Relaxed structures from a DFT study of As on S's site in free-standing monolayer GaS

They can include metastable forms and reference structures, such as a clean host or a free molecule. Learned potentials proposed many of the starting structures, and made any amorphous part.

A slab (AsGa72S71, charge +2, net moment 1 μB), relaxed in r2SCAN+rVV10:
144
Lattice="21.4627 0 0 -10.7314 18.5873 0 0 0 21" pbc="T T F"
S 7.156 2.063 8.194
S 10.732 2.064 8.184
S 14.307 2.065 8.192
S 5.366 5.163 8.204
S 8.94 5.156 8.212
S 12.524 5.157 8.206
S 16.096 5.165 8.197
S -3.577 8.264 8.193
S 0 8.256 8.215
S 3.577 8.264 8.193
S 7.147 8.262 8.213
S 10.733 8.262 8.237
S 14.317 8.262 8.204
S -5.364 11.36 8.185
S -1.792 11.351 8.22
S 1.793 11.352 8.219
S 5.365 11.36 8.183
S 8.939 11.366 8.209
S 12.525 11.366 8.207
S -7.151 14.457 8.193
S -3.585 14.459 8.218
S 0 14.457 8.247
S 3.586 14.458 8.22
S 7.153 14.456 8.192
S 10.733 14.456 8.2
S -5.37 17.558 8.214
S -1.793 17.562 8.217
S 1.794 17.562 8.22
S 5.371 17.558 8.214
S 3.591 2.062 8.265
S 17.874 2.065 8.272
S -1.793 5.176 8.273
S 1.793 5.176 8.265
S -8.934 17.546 8.275
S 8.937 17.546 8.275
S 0.002 2.067 8.375
Ga 7.15 0.01 9.286
Ga 10.73 0.013 9.276
Ga 14.315 0.013 9.285
Ga 1.837 3.126 9.308
Ga 5.408 3.113 9.298
Ga 8.949 3.083 9.272
Ga 12.515 3.087 9.271
Ga 16.053 3.12 9.296
Ga 19.633 3.125 9.311
Ga 0.002 6.224 9.322
Ga 3.612 6.224 9.297
Ga 7.153 6.195 9.274
Ga 10.734 6.179 9.264
Ga 14.31 6.197 9.272
Ga 17.846 6.225 9.297
Ga -5.358 9.304 9.272
Ga -1.796 9.283 9.286
Ga 1.795 9.284 9.286
Ga 5.356 9.307 9.272
Ga 8.931 9.303 9.265
Ga 12.537 9.303 9.265
Ga -7.14 12.394 9.272
Ga -3.589 12.386 9.277
Ga 0 12.375 9.276
Ga 3.589 12.385 9.276
Ga 7.14 12.394 9.272
Ga 10.733 12.393 9.274
Ga 8.939 15.441 9.298
Ga 12.527 15.442 9.299
Ga -5.377 15.489 9.287
Ga -1.804 15.499 9.277
Ga 1.803 15.498 9.276
Ga 5.379 15.489 9.285
Ga 10.734 18.54 9.312
Ga -7.127 18.575 9.323
Ga 7.129 18.575 9.323
Ga 7.156 0.008 11.727
Ga 10.73 0.012 11.716
Ga 14.308 0.011 11.726
Ga 5.436 3.114 11.731
Ga 8.957 3.084 11.712
Ga 12.506 3.088 11.711
Ga 16.023 3.12 11.729
Ga 3.627 6.248 11.73
Ga 7.159 6.198 11.716
Ga 10.735 6.181 11.709
Ga 14.304 6.201 11.714
Ga 17.831 6.25 11.73
Ga -5.364 9.311 11.711
Ga -1.798 9.289 11.727
Ga 1.797 9.29 11.727
Ga 5.361 9.313 11.711
Ga 8.932 9.302 11.709
Ga 12.536 9.301 11.708
Ga -7.137 12.385 11.711
Ga -3.588 12.387 11.717
Ga 0 12.377 11.72
Ga 3.589 12.385 11.716
Ga 7.137 12.385 11.711
Ga 10.733 12.385 11.716
Ga 8.925 15.415 11.73
Ga 12.541 15.415 11.731
Ga -5.373 15.485 11.727
Ga -1.802 15.498 11.72
Ga 1.801 15.497 11.72
Ga 5.375 15.484 11.726
Ga 1.926 3.177 11.803
Ga 19.539 3.177 11.814
Ga 0.001 6.224 11.755
Ga 10.732 18.431 11.816
Ga -7.127 18.575 11.755
Ga 7.129 18.574 11.755
As 0.001 2.067 12.611
S 10.733 8.261 12.737
S 0 14.457 12.749
S 3.666 2.068 12.812
S 7.19 2.064 12.816
S 10.732 2.066 12.802
S 14.273 2.066 12.815
S 17.793 2.069 12.807
S -1.836 5.242 12.808
S 1.835 5.238 12.81
S 5.386 5.175 12.809
S 8.948 5.159 12.769
S 12.517 5.16 12.774
S 16.075 5.177 12.812
S -3.595 8.292 12.816
S 0 8.281 12.815
S 3.594 8.292 12.815
S 7.153 8.268 12.769
S 14.31 8.267 12.775
S -5.365 11.358 12.801
S -1.792 11.36 12.78
S 1.793 11.361 12.781
S 5.366 11.359 12.803
S 8.938 11.358 12.772
S 12.526 11.357 12.774
S -7.135 14.426 12.817
S 7.136 14.426 12.816
S 10.732 14.431 12.813
S -3.577 14.453 12.783
S 3.579 14.453 12.779
S -8.897 17.474 12.808
S -5.348 17.545 12.817
S 5.348 17.545 12.814
S 8.899 17.474 12.807
S -1.785 17.558 12.784
S 1.786 17.558 12.779

A slab (AsGa72S71, charge +1), relaxed in r2SCAN+rVV10:
144
Lattice="21.4627 0 0 -10.7314 18.5873 0 0 0 21" pbc="T T F"
S 7.16 2.063 8.2
S 10.731 2.063 8.194
S 14.303 2.063 8.197
S 5.372 5.166 8.201
S 8.945 5.163 8.193
S 12.518 5.164 8.192
S 16.092 5.167 8.197
S -3.577 8.268 8.198
S 0.001 8.262 8.214
S 3.578 8.268 8.199
S 7.155 8.263 8.193
S 10.731 8.262 8.186
S 14.308 8.263 8.192
S -5.363 11.361 8.194
S -1.787 11.359 8.204
S 1.788 11.359 8.204
S 5.364 11.361 8.194
S 8.942 11.358 8.194
S 12.521 11.358 8.194
S -7.149 14.454 8.199
S -3.578 14.46 8.206
S 0 14.458 8.199
S 3.579 14.459 8.204
S 7.15 14.454 8.198
S 10.733 14.45 8.199
S -5.365 17.555 8.216
S -1.79 17.555 8.205
S 1.79 17.555 8.204
S 5.366 17.556 8.212
S 3.592 2.063 8.269
S 17.872 2.063 8.269
S -1.793 5.179 8.269
S 1.794 5.179 8.267
S -8.933 17.545 8.279
S 8.935 17.545 8.277
S 0.001 2.068 8.379
Ga 7.164 0.003 9.286
Ga 10.732 0.002 9.275
Ga 14.3 0.003 9.283
Ga 1.839 3.129 9.309
Ga 5.414 3.12 9.297
Ga 8.952 3.102 9.271
Ga 12.511 3.102 9.269
Ga 16.048 3.121 9.294
Ga 19.627 3.127 9.309
Ga 0.001 6.232 9.319
Ga 3.62 6.227 9.295
Ga 7.168 6.204 9.272
Ga 10.731 6.201 9.265
Ga 14.296 6.204 9.271
Ga 17.842 6.227 9.294
Ga -1.795 9.302 9.284
Ga 1.796 9.302 9.284
Ga 5.374 9.3 9.27
Ga 8.947 9.292 9.266
Ga 12.516 9.292 9.266
Ga 16.09 9.3 9.27
Ga -3.578 12.392 9.276
Ga 0.001 12.396 9.278
Ga 3.579 12.392 9.275
Ga 7.153 12.383 9.27
Ga 10.732 12.377 9.273
Ga 14.311 12.383 9.271
Ga 8.939 15.434 9.296
Ga 12.525 15.434 9.298
Ga -5.363 15.482 9.286
Ga -1.785 15.489 9.278
Ga 1.786 15.489 9.277
Ga 5.364 15.482 9.283
Ga 10.732 18.538 9.313
Ga -7.121 18.573 9.323
Ga 7.122 18.572 9.32
Ga 7.17 0.001 11.725
Ga 10.731 0.001 11.714
Ga 14.293 0.002 11.723
Ga 5.442 3.121 11.729
Ga 8.96 3.103 11.71
Ga 12.502 3.103 11.709
Ga 16.019 3.122 11.725
Ga 0.001 6.232 11.75
Ga 7.173 6.208 11.712
Ga 10.731 6.203 11.703
Ga 14.289 6.208 11.711
Ga 3.634 6.251 11.727
Ga 17.827 6.252 11.725
Ga -1.796 9.307 11.724
Ga 1.797 9.307 11.724
Ga 5.379 9.307 11.709
Ga 8.949 9.291 11.704
Ga 12.514 9.291 11.704
Ga 16.084 9.307 11.709
Ga -3.577 12.392 11.714
Ga 0 12.398 11.715
Ga 3.578 12.392 11.713
Ga 7.149 12.374 11.709
Ga 10.732 12.37 11.713
Ga 14.314 12.374 11.71
Ga 8.924 15.408 11.727
Ga 12.539 15.408 11.728
Ga -5.359 15.477 11.726
Ga -1.783 15.487 11.716
Ga 1.784 15.488 11.714
Ga 5.36 15.477 11.723
Ga 1.926 3.178 11.804
Ga 19.538 3.178 11.808
Ga 10.732 18.432 11.816
Ga -7.12 18.572 11.754
Ga 7.121 18.571 11.751
As 0 2.068 12.607
S 3.668 2.07 12.807
S 7.193 2.065 12.807
S 10.732 2.066 12.789
S 14.27 2.065 12.805
S 17.792 2.069 12.801
S -1.837 5.244 12.802
S 1.836 5.242 12.804
S 5.392 5.18 12.807
S 8.952 5.167 12.784
S 12.511 5.167 12.783
S 16.071 5.179 12.805
S -3.595 8.296 12.805
S 0 8.286 12.81
S 3.595 8.296 12.805
S 7.161 8.268 12.784
S 10.732 8.261 12.784
S 14.302 8.268 12.783
S 8.941 11.35 12.784
S 12.522 11.35 12.784
S -5.364 11.359 12.789
S -1.788 11.367 12.792
S 1.789 11.367 12.791
S 5.365 11.36 12.789
S -7.133 14.424 12.808
S 7.133 14.424 12.806
S 10.731 14.426 12.81
S -3.57 14.454 12.792
S 0.001 14.457 12.793
S 3.571 14.454 12.791
S -8.897 17.473 12.802
S -5.343 17.543 12.814
S 5.344 17.543 12.811
S 8.897 17.473 12.801
S -1.781 17.551 12.793
S 1.783 17.552 12.791

A slab (AsGa72S71, net moment 1 μB), relaxed in r2SCAN+rVV10:
144
Lattice="21.4627 0 0 -10.7314 18.5873 0 0 0 21" pbc="T T F"
S 3.58 2.064 8.23
S 7.157 2.063 8.194
S 10.732 2.063 8.186
S 14.307 2.064 8.19
S 17.886 2.064 8.233
S -1.788 5.164 8.232
S 1.789 5.165 8.23
S 5.366 5.162 8.198
S 8.944 5.163 8.187
S 12.52 5.163 8.186
S 16.098 5.163 8.196
S -3.576 8.264 8.191
S 0.001 8.255 8.21
S 3.578 8.264 8.191
S 7.155 8.261 8.186
S 10.732 8.261 8.184
S 14.309 8.262 8.186
S -5.363 11.36 8.186
S -1.787 11.358 8.194
S 1.788 11.358 8.193
S 5.365 11.36 8.185
S 8.943 11.359 8.187
S 12.521 11.359 8.187
S -7.151 14.456 8.193
S -3.577 14.459 8.196
S 0 14.457 8.191
S 3.578 14.459 8.193
S 7.152 14.456 8.191
S 10.732 14.458 8.198
S -8.94 17.554 8.234
S -5.37 17.558 8.214
S -1.79 17.555 8.195
S 1.79 17.555 8.194
S 5.372 17.558 8.21
S 8.943 17.554 8.232
S 0.001 2.065 8.35
Ga 3.582 -0.001 9.306
Ga 7.158 0.002 9.276
Ga 10.732 0.001 9.266
Ga 14.306 0.002 9.272
Ga 1.828 3.12 9.336
Ga 5.382 3.102 9.282
Ga 8.947 3.099 9.263
Ga 12.517 3.099 9.261
Ga 16.081 3.102 9.279
Ga 19.64 3.119 9.339
Ga 0.001 6.2 9.302
Ga 3.589 6.208 9.28
Ga 7.158 6.198 9.265
Ga 10.732 6.197 9.26
Ga 14.306 6.198 9.263
Ga 17.874 6.208 9.279
Ga -5.367 9.297 9.262
Ga -1.791 9.295 9.273
Ga 1.793 9.295 9.273
Ga 5.369 9.297 9.261
Ga 8.944 9.293 9.26
Ga 12.519 9.293 9.26
Ga -7.152 12.388 9.263
Ga -3.577 12.391 9.266
Ga 0.001 12.393 9.267
Ga 3.578 12.391 9.264
Ga 7.154 12.388 9.262
Ga 10.732 12.388 9.265
Ga -5.366 15.486 9.276
Ga -1.787 15.489 9.268
Ga 1.788 15.489 9.267
Ga 5.367 15.486 9.273
Ga 8.939 15.473 9.28
Ga 12.525 15.473 9.281
Ga 10.732 18.545 9.34
Ga 7.151 18.585 9.304
Ga 7.164 0.001 11.713
Ga 10.732 0 11.703
Ga 14.3 0.001 11.71
Ga 5.408 3.102 11.716
Ga 8.955 3.1 11.701
Ga 12.508 3.1 11.699
Ga 16.054 3.102 11.714
Ga 0.001 6.204 11.739
Ga 3.602 6.23 11.714
Ga 7.164 6.201 11.702
Ga 10.732 6.199 11.697
Ga 14.3 6.201 11.701
Ga 17.86 6.231 11.713
Ga -5.373 9.303 11.699
Ga -1.793 9.301 11.711
Ga 1.794 9.301 11.711
Ga 5.374 9.303 11.699
Ga 8.946 9.292 11.697
Ga 12.518 9.292 11.697
Ga -7.149 12.38 11.701
Ga -3.576 12.391 11.704
Ga 0.001 12.394 11.704
Ga 3.578 12.392 11.702
Ga 7.15 12.38 11.699
Ga 10.732 12.381 11.702
Ga 12.538 15.45 11.716
Ga -5.362 15.481 11.713
Ga -1.786 15.488 11.705
Ga 1.787 15.488 11.703
Ga 5.362 15.482 11.71
Ga 8.926 15.45 11.714
Ga -7.146 18.584 11.743
Ga 7.148 18.582 11.74
Ga 1.871 3.145 11.795
Ga 19.592 3.146 11.801
Ga 10.732 18.492 11.801
As 0.001 2.066 12.803
S 3.657 2.066 12.816
S 7.187 2.065 12.79
S 10.732 2.065 12.778
S 14.276 2.065 12.788
S 17.805 2.065 12.813
S -1.828 5.234 12.813
S 1.829 5.232 12.812
S 5.383 5.174 12.784
S 8.95 5.166 12.774
S 12.514 5.165 12.773
S 16.08 5.173 12.783
S -3.593 8.29 12.787
S 0.001 8.281 12.788
S 3.594 8.29 12.788
S 7.159 8.266 12.774
S 10.732 8.261 12.773
S 14.304 8.265 12.773
S -5.364 11.359 12.779
S -1.787 11.366 12.78
S 1.789 11.366 12.779
S 5.365 11.359 12.778
S 8.942 11.353 12.774
S 12.522 11.352 12.774
S -7.137 14.428 12.791
S 7.138 14.429 12.788
S 10.731 14.437 12.784
S -3.57 14.453 12.781
S 0.001 14.457 12.78
S 3.572 14.453 12.779
S -8.902 17.485 12.815
S -5.348 17.545 12.791
S 5.349 17.545 12.789
S 8.903 17.484 12.814
S -1.781 17.551 12.782
S 1.784 17.551 12.78

A slab (AsGa72S71, charge -1), relaxed in r2SCAN+rVV10:
144
Lattice="21.4627 0 0 -10.7314 18.5873 0 0 0 21" pbc="T T F"
S 3.56 2.068 8.048
S 7.151 2.064 8.004
S 10.732 2.064 7.995
S 14.313 2.064 8.003
S 17.905 2.068 8.05
S -1.782 5.146 8.05
S 5.36 5.159 8.007
S 8.941 5.162 7.993
S 12.523 5.162 7.993
S 16.104 5.159 8.006
S -3.573 8.258 8.003
S 0.001 8.251 8.02
S 3.574 8.259 8.002
S 7.152 8.259 7.993
S 10.732 8.261 7.987
S 14.311 8.26 7.993
S -5.364 11.36 7.994
S -1.787 11.356 8.002
S 1.788 11.356 8.002
S 5.365 11.36 7.993
S 8.944 11.362 7.992
S 12.521 11.362 7.993
S -7.154 14.461 8.002
S -3.579 14.459 8.002
S 0 14.457 7.999
S 3.579 14.459 8.001
S 7.155 14.461 8.002
S 10.732 14.465 8.007
S -5.375 17.561 8.023
S -1.791 17.556 8.002
S 1.791 17.556 8.002
S 5.375 17.56 8.021
S 8.955 17.569 8.05
S 0 2.066 8.12
S 1.782 5.146 8.053
S -8.954 17.57 8.053
Ga 3.566 0.008 9.124
Ga 7.149 0.002 9.083
Ga 10.732 0 9.072
Ga 14.314 0.002 9.083
Ga 17.897 0.007 9.122
Ga 5.356 3.093 9.093
Ga 8.94 3.096 9.07
Ga 12.524 3.096 9.069
Ga 16.107 3.092 9.091
Ga -3.568 6.19 9.092
Ga -0.001 6.185 9.123
Ga 3.57 6.192 9.093
Ga 7.147 6.191 9.07
Ga 10.732 6.194 9.061
Ga 14.317 6.192 9.07
Ga -5.361 9.292 9.068
Ga -1.786 9.288 9.083
Ga 1.788 9.288 9.083
Ga 5.362 9.292 9.068
Ga 8.942 9.295 9.061
Ga 12.522 9.295 9.061
Ga -7.153 12.396 9.069
Ga -3.577 12.392 9.071
Ga 0 12.39 9.073
Ga 3.578 12.392 9.071
Ga 7.154 12.396 9.068
Ga 10.732 12.4 9.07
Ga -8.942 15.5 9.092
Ga -5.37 15.494 9.083
Ga -1.79 15.491 9.074
Ga 1.79 15.49 9.073
Ga 5.37 15.494 9.082
Ga 8.944 15.5 9.091
Ga -0.002 0 9.219
Ga -1.789 3.099 9.219
Ga 1.793 3.099 9.217
Ga 7.157 0.001 11.521
Ga 10.732 0 11.509
Ga 14.307 0.002 11.52
Ga 5.37 3.091 11.527
Ga 8.946 3.096 11.506
Ga 12.518 3.096 11.505
Ga 16.093 3.091 11.525
Ga -3.573 6.203 11.526
Ga 3.573 6.203 11.527
Ga 7.15 6.193 11.507
Ga 10.732 6.196 11.498
Ga 14.314 6.193 11.507
Ga -5.365 9.297 11.505
Ga -1.789 9.294 11.52
Ga 1.79 9.294 11.521
Ga 5.365 9.297 11.504
Ga 8.943 9.294 11.497
Ga 12.521 9.294 11.498
Ga -7.151 12.39 11.505
Ga -3.576 12.392 11.509
Ga 0 12.392 11.51
Ga 3.577 12.392 11.508
Ga 7.151 12.39 11.504
Ga 10.732 12.397 11.506
Ga -8.933 15.488 11.526
Ga -5.366 15.488 11.521
Ga -1.788 15.49 11.511
Ga 1.789 15.49 11.51
Ga 5.366 15.487 11.519
Ga 8.935 15.488 11.525
Ga 3.574 0.006 11.563
Ga 17.893 0 11.562
Ga 0.001 6.19 11.562
Ga 0 0.079 11.671
Ga -1.721 3.059 11.671
Ga 1.718 3.055 11.668
S 3.638 2.064 12.631
S 7.179 2.066 12.593
S 10.732 2.065 12.581
S 14.284 2.066 12.592
S 17.825 2.062 12.627
S -1.816 5.217 12.628
S 1.816 5.216 12.626
S 5.377 5.169 12.591
S 8.948 5.166 12.575
S 12.516 5.166 12.575
S 16.088 5.169 12.59
S -3.589 8.282 12.591
S 0 8.286 12.602
S 3.59 8.283 12.592
S 7.159 8.264 12.574
S 10.732 8.261 12.571
S 14.305 8.264 12.574
S -5.365 11.359 12.58
S -1.789 11.367 12.585
S 1.789 11.367 12.585
S 5.366 11.359 12.58
S 8.943 11.354 12.574
S 12.521 11.354 12.574
S -7.141 14.435 12.593
S 7.142 14.435 12.59
S 10.732 14.445 12.59
S -3.57 14.453 12.586
S 0.001 14.457 12.583
S 3.571 14.453 12.585
S -8.91 17.504 12.627
S -5.344 17.543 12.601
S 5.345 17.543 12.6
S 8.91 17.502 12.629
S -1.781 17.551 12.586
S 1.782 17.551 12.586
As 0 2.066 13.013

A slab (AsGa72S71, charge -2, net moment 1 μB), relaxed in r2SCAN+rVV10:
144
Lattice="21.4627 0 0 -10.7314 18.5873 0 0 0 21" pbc="T T F"
S 7.149 2.064 8.005
S 10.733 2.064 7.995
S 14.311 2.064 8.003
S 5.359 5.158 8.013
S 8.941 5.161 8.003
S 12.521 5.16 7.994
S 16.102 5.16 8.015
S -3.575 8.259 8.006
S -0.001 8.251 8.028
S 3.573 8.257 8.008
S 7.152 8.26 7.998
S 10.729 8.261 7.988
S 14.311 8.261 7.995
S -5.365 11.357 7.995
S -1.788 11.357 8.006
S 1.786 11.352 8.003
S 5.362 11.36 8
S 8.942 11.359 7.996
S 12.521 11.36 8.002
S -7.157 14.46 8.004
S -3.579 14.458 8.005
S -0.004 14.456 7.999
S 3.58 14.46 8.001
S 7.154 14.461 8.004
S 10.733 14.463 8.01
S -5.372 17.557 8.028
S -1.792 17.553 8.004
S 1.79 17.553 8.004
S 5.374 17.56 8.022
S -0.001 2.066 8.122
S 3.56 2.067 8.057
S 17.903 2.07 8.051
S -1.784 5.146 8.053
S 1.782 5.146 8.062
S -8.953 17.568 8.055
S 8.954 17.568 8.057
Ga 3.568 0.003 9.13
Ga 7.155 0.007 9.09
Ga 10.724 0.003 9.078
Ga 14.311 0.003 9.085
Ga 17.89 0.009 9.125
Ga 5.359 3.092 9.097
Ga 8.94 3.087 9.076
Ga 12.522 3.095 9.07
Ga 16.101 3.09 9.096
Ga -3.568 6.194 9.098
Ga -0.007 6.186 9.131
Ga 3.575 6.194 9.101
Ga 7.144 6.195 9.079
Ga 10.739 6.201 9.07
Ga 14.303 6.197 9.078
Ga -5.362 9.293 9.072
Ga -1.792 9.288 9.09
Ga 1.787 9.289 9.088
Ga 5.361 9.288 9.076
Ga 8.942 9.294 9.066
Ga 12.517 9.284 9.071
Ga -7.147 12.397 9.075
Ga -3.586 12.391 9.08
Ga 0.007 12.395 9.081
Ga 3.565 12.396 9.079
Ga 7.157 12.396 9.074
Ga 10.726 12.397 9.077
Ga -8.941 15.497 9.095
Ga -5.373 15.482 9.09
Ga -1.79 15.489 9.076
Ga 1.786 15.479 9.079
Ga 5.368 15.492 9.083
Ga 8.943 15.491 9.097
Ga 0.003 -0.001 9.221
Ga -1.792 3.1 9.219
Ga 1.789 3.095 9.224
Ga 7.162 0.006 11.524
Ga 10.725 0.002 11.509
Ga 14.305 0.002 11.52
Ga 5.373 3.09 11.534
Ga 8.947 3.087 11.508
Ga 12.516 3.095 11.509
Ga 16.087 3.088 11.528
Ga -3.573 6.207 11.531
Ga 3.58 6.207 11.533
Ga 7.147 6.198 11.511
Ga 10.739 6.203 11.502
Ga 14.301 6.199 11.508
Ga -5.365 9.299 11.511
Ga -1.794 9.294 11.524
Ga 1.79 9.296 11.528
Ga 5.365 9.294 11.509
Ga 8.944 9.293 11.506
Ga 12.516 9.283 11.502
Ga -7.144 12.391 11.509
Ga -3.585 12.391 11.511
Ga 0.007 12.397 11.514
Ga 3.565 12.397 11.51
Ga 7.154 12.39 11.507
Ga 10.726 12.394 11.509
Ga -8.932 15.486 11.531
Ga -5.369 15.478 11.523
Ga -1.788 15.488 11.516
Ga 1.784 15.478 11.511
Ga 5.364 15.487 11.524
Ga 8.934 15.48 11.528
Ga 3.572 0.001 11.566
Ga 17.886 0.005 11.562
Ga -0.005 6.191 11.567
Ga 0.003 0.078 11.67
Ga -1.722 3.06 11.672
Ga 1.721 3.055 11.673
S 3.639 2.062 12.634
S 7.179 2.066 12.601
S 10.734 2.065 12.587
S 14.281 2.064 12.596
S 17.824 2.063 12.632
S -1.819 5.216 12.636
S 1.817 5.217 12.631
S 5.378 5.168 12.599
S 8.949 5.164 12.576
S 12.515 5.162 12.583
S 16.085 5.169 12.59
S -3.592 8.283 12.599
S -0.001 8.286 12.607
S 3.589 8.283 12.6
S 7.159 8.266 12.582
S 10.729 8.262 12.583
S 14.306 8.265 12.583
S -5.366 11.356 12.59
S -1.789 11.368 12.591
S 1.788 11.364 12.595
S 5.364 11.361 12.583
S 8.941 11.353 12.582
S 12.522 11.353 12.576
S -7.144 14.433 12.601
S 7.14 14.435 12.596
S 10.733 14.444 12.595
S -3.57 14.452 12.592
S -0.003 14.457 12.593
S 3.572 14.455 12.593
S -8.91 17.501 12.634
S -5.343 17.54 12.604
S -1.782 17.549 12.592
S 1.781 17.55 12.588
S 5.344 17.542 12.603
S 8.909 17.502 12.627
As -0.002 2.064 13.012

A slab (AsGa72S71, charge +1), relaxed in HSE06:
144
Lattice="21.5908 0 0 -10.7954 18.6982 0 0 0 21" pbc="T T F"
S 7.202 2.075 8.198
S 10.796 2.075 8.192
S 14.39 2.075 8.199
S 5.403 5.197 8.197
S 8.998 5.194 8.19
S 12.593 5.194 8.19
S 16.188 5.197 8.198
S -3.599 8.315 8.199
S 0 8.31 8.214
S 3.599 8.316 8.199
S 7.198 8.312 8.19
S 10.796 8.31 8.183
S 14.393 8.312 8.19
S -5.395 11.428 8.192
S -1.798 11.425 8.204
S 1.799 11.426 8.204
S 5.396 11.428 8.192
S 8.995 11.426 8.19
S 12.596 11.425 8.19
S -7.193 14.54 8.198
S -3.599 14.544 8.204
S 0 14.543 8.2
S 3.6 14.544 8.204
S 7.193 14.54 8.199
S 10.796 14.537 8.198
S -5.398 17.66 8.214
S -1.8 17.659 8.204
S 1.801 17.66 8.204
S 5.399 17.66 8.215
S 0.001 2.078 8.347
S 3.614 2.074 8.256
S 17.979 2.074 8.263
S -1.803 5.208 8.263
S 1.804 5.209 8.257
S -8.986 17.649 8.259
S 8.986 17.649 8.26
Ga 7.207 0.002 9.274
Ga 10.796 0.002 9.266
Ga 14.385 0.002 9.275
Ga 1.844 3.142 9.279
Ga 5.442 3.137 9.282
Ga 9.006 3.12 9.259
Ga 12.585 3.12 9.26
Ga 16.148 3.139 9.285
Ga 19.753 3.14 9.282
Ga 7.211 6.241 9.26
Ga 10.795 6.237 9.254
Ga 14.38 6.241 9.26
Ga 0.002 6.265 9.307
Ga 3.639 6.261 9.283
Ga 17.951 6.261 9.284
Ga 9 9.347 9.254
Ga 12.591 9.347 9.254
Ga -1.805 9.356 9.275
Ga 1.806 9.356 9.275
Ga 5.406 9.356 9.26
Ga 16.185 9.355 9.26
Ga 10.796 12.45 9.26
Ga -3.6 12.465 9.266
Ga 0 12.468 9.269
Ga 3.6 12.465 9.267
Ga 7.196 12.455 9.26
Ga 14.395 12.455 9.259
Ga 8.993 15.532 9.284
Ga 12.599 15.532 9.283
Ga -5.395 15.573 9.274
Ga -1.797 15.58 9.269
Ga 1.797 15.58 9.269
Ga 5.395 15.573 9.275
Ga 10.796 18.65 9.281
Ga -7.169 18.683 9.306
Ga 7.169 18.681 9.308
Ga 7.212 0 11.738
Ga 10.795 0.001 11.729
Ga 14.379 0 11.739
Ga 5.473 3.139 11.739
Ga 9.015 3.122 11.723
Ga 12.576 3.122 11.723
Ga 16.115 3.14 11.741
Ga 7.217 6.244 11.724
Ga 10.795 6.239 11.717
Ga 14.373 6.245 11.724
Ga 3.656 6.287 11.74
Ga 17.933 6.288 11.741
Ga 9.002 9.346 11.717
Ga 12.589 9.346 11.717
Ga -1.807 9.362 11.738
Ga 1.807 9.362 11.738
Ga 5.412 9.362 11.723
Ga 16.179 9.363 11.723
Ga 7.192 12.447 11.723
Ga 10.796 12.442 11.724
Ga 14.399 12.447 11.723
Ga -3.599 12.465 11.729
Ga 0 12.471 11.731
Ga 3.6 12.465 11.729
Ga 8.978 15.504 11.74
Ga 12.613 15.504 11.74
Ga -5.39 15.569 11.738
Ga -1.795 15.579 11.73
Ga 1.795 15.579 11.731
Ga 5.391 15.569 11.739
Ga 1.958 3.208 11.807
Ga 19.634 3.208 11.815
Ga 0.002 6.268 11.761
Ga 10.796 18.516 11.811
Ga -7.167 18.682 11.76
Ga 7.167 18.68 11.762
As 0 2.078 12.552
S 3.688 2.08 12.814
S 7.234 2.077 12.809
S 10.795 2.078 12.796
S 14.356 2.077 12.811
S 17.901 2.08 12.814
S 5.424 5.209 12.809
S 9.005 5.197 12.789
S 12.585 5.198 12.789
S 16.166 5.21 12.811
S -1.847 5.272 12.814
S 1.847 5.27 12.815
S -3.617 8.344 12.81
S 0 8.332 12.816
S 3.617 8.343 12.809
S 7.204 8.316 12.789
S 10.795 8.31 12.787
S 14.386 8.317 12.789
S -5.398 11.427 12.796
S -1.799 11.434 12.799
S 1.8 11.434 12.799
S 5.398 11.426 12.796
S 8.995 11.417 12.789
S 12.596 11.417 12.789
S -7.178 14.511 12.809
S -3.592 14.54 12.799
S 0 14.543 12.8
S 3.593 14.539 12.799
S 7.178 14.511 12.81
S 10.796 14.512 12.81
S -8.953 17.58 12.814
S -5.379 17.649 12.815
S 5.379 17.648 12.817
S 8.954 17.58 12.815
S -1.793 17.656 12.799
S 1.793 17.656 12.799
